Relaxed crystal structures

ZrPt5Al2 (P4/mmm), relaxed in r2SCAN:
{"group": "P4/mmm", "cell": {"a": 4.016, "c": 7.593}, "sites": [["Zr", "1a", 0, 0, 0], ["Pt", "1c", 0.5, 0.5, 0], ["Pt", "4i", 0, 0.5, 0.2756], ["Al", "1b", 0, 0, 0.5], ["Al", "1d", 0.5, 0.5, 0.5]]}

ZrAu5Al2 (P4/mmm), relaxed in r2SCAN:
{"group": "P4/mmm", "cell": {"a": 3.328, "c": 12.529}, "sites": [["Zr", "1a", 0, 0, 0], ["Au", "2h", 0.5, 0.5, 0.1362], ["Au", "2g", 0, 0, 0.2733], ["Al", "2h", 0.5, 0.5, 0.3767], ["Au", "1b", 0, 0, 0.5]]}

ZrIr5Al2 (P4/mmm), relaxed in r2SCAN:
{"group": "P4/mmm", "cell": {"a": 4.053, "c": 7.06}, "sites": [["Zr", "1a", 0, 0, 0], ["Ir", "1c", 0.5, 0.5, 0], ["Ir", "4i", 0, 0.5, 0.2767], ["Al", "1b", 0, 0, 0.5], ["Al", "1d", 0.5, 0.5, 0.5]]}

ZrIr4PtAl2 (P4/mmm), relaxed in r2SCAN:
{"group": "P4/mmm", "cell": {"a": 4.07, "c": 7.071}, "sites": [["Zr", "1a", 0, 0, 0], ["Pt", "1c", 0.5, 0.5, 0], ["Ir", "4i", 0, 0.5, 0.278], ["Al", "1b", 0, 0, 0.5], ["Al", "1d", 0.5, 0.5, 0.5]]}

ZrIr3Pt2Al2 (P4/mmm), relaxed in r2SCAN:
{"group": "P4/mmm", "cell": {"a": 4.113, "c": 13.956}, "sites": [["Pt", "2f", 0, 0.5, 0], ["Zr", "2g", 0, 0, 0.1437], ["Pt", "2h", 0.5, 0.5, 0.138], ["Ir", "4i", 0, 0.5, 0.2797], ["Al", "2g", 0, 0, 0.3883], ["Al", "2h", 0.5, 0.5, 0.3871], ["Ir", "2e", 0, 0.5, 0.5]]}

Zr2Ir6Pt7Al5 (P4/mmm), relaxed in r2SCAN:
{"group": "P4/mmm", "cell": {"a": 4.085, "c": 17.704}, "sites": [["Al", "1a", 0, 0, 0], ["Pt", "1c", 0.5, 0.5, 0], ["Pt", "4i", 0, 0.5, 0.103], ["Zr", "2g", 0, 0, 0.2163], ["Pt", "2h", 0.5, 0.5, 0.2127], ["Ir", "4i", 0, 0.5, 0.3249], ["Al", "2g", 0, 0, 0.4114], ["Al", "2h", 0.5, 0.5, 0.4106], ["Ir", "2e", 0, 0.5, 0.5]]}

Zr2Ir9Pt4Al5 (P4/mmm), relaxed in r2SCAN:
{"group": "P4/mmm", "cell": {"a": 4.048, "c": 17.874}, "sites": [["Pt", "2f", 0, 0.5, 0], ["Zr", "2g", 0, 0, 0.1148], ["Pt", "2h", 0.5, 0.5, 0.1095], ["Ir", "4i", 0, 0.5, 0.2215], ["Al", "2g", 0, 0, 0.3109], ["Al", "2h", 0.5, 0.5, 0.3079], ["Ir", "4i", 0, 0.5, 0.3986], ["Al", "1b", 0, 0, 0.5], ["Ir", "1d", 0.5, 0.5, 0.5]]}

ZrIr4Pt2Al3 (P4/mmm), relaxed in r2SCAN:
{"group": "P4/mmm", "cell": {"a": 4.136, "c": 16.944}, "sites": [["Pt", "2f", 0, 0.5, 0], ["Zr", "2g", 0, 0, 0.1176], ["Pt", "2h", 0.5, 0.5, 0.113], ["Ir", "4i", 0, 0.5, 0.2297], ["Al", "2g", 0, 0, 0.3177], ["Al", "2h", 0.5, 0.5, 0.3163], ["Ir", "4i", 0, 0.5, 0.4103], ["Al", "1b", 0, 0, 0.5], ["Al", "1d", 0.5, 0.5, 0.5]]}

ZrIr4AuAl2 (P4/mmm), relaxed in r2SCAN:
{"group": "P4/mmm", "cell": {"a": 4.126, "c": 6.995}, "sites": [["Zr", "1a", 0, 0, 0], ["Au", "1c", 0.5, 0.5, 0], ["Ir", "4i", 0, 0.5, 0.2802], ["Al", "1b", 0, 0, 0.5], ["Al", "1d", 0.5, 0.5, 0.5]]}

ZrIr5AuAl3 (P4/mmm), relaxed in r2SCAN:
{"group": "P4/mmm", "cell": {"a": 4.152, "c": 16.937}, "sites": [["Al", "1a", 0, 0, 0], ["Al", "1c", 0.5, 0.5, 0], ["Ir", "4i", 0, 0.5, 0.0903], ["Zr", "2g", 0, 0, 0.2041], ["Au", "2h", 0.5, 0.5, 0.2056], ["Ir", "4i", 0, 0.5, 0.3211], ["Al", "2g", 0, 0, 0.4085], ["Al", "2h", 0.5, 0.5, 0.4077], ["Ir", "2e", 0, 0.5, 0.5]]}

ZrIr5AuAl3 (P4/mmm), relaxed in r2SCAN:
{"group": "P4/mmm", "cell": {"a": 4.124, "c": 17.188}, "sites": [["Au", "2f", 0, 0.5, 0], ["Zr", "2g", 0, 0, 0.124], ["Ir", "2h", 0.5, 0.5, 0.1172], ["Ir", "4i", 0, 0.5, 0.2316], ["Al", "2g", 0, 0, 0.3199], ["Al", "2h", 0.5, 0.5, 0.319], ["Ir", "4i", 0, 0.5, 0.4113], ["Al", "1b", 0, 0, 0.5], ["Al", "1d", 0.5, 0.5, 0.5]]}

ZrIr5AuAl3 (I4/mmm), relaxed in r2SCAN:
{"group": "I4/mmm", "cell": {"a": 4.126, "c": 34.39}, "sites": [["Al", "2a", 0, 0, 0], ["Al", "2b", 0, 0, 0.5], ["Ir", "8g", 0, 0.5, 0.044], ["Al", "4e", 0, 0, 0.0899], ["Al", "4e", 0, 0, 0.4099], ["Ir", "8g", 0, 0.5, 0.1331], ["Zr", "4e", 0, 0, 0.1892], ["Ir", "4e", 0, 0, 0.3111], ["Au", "4d", 0, 0.5, 0.25]]}
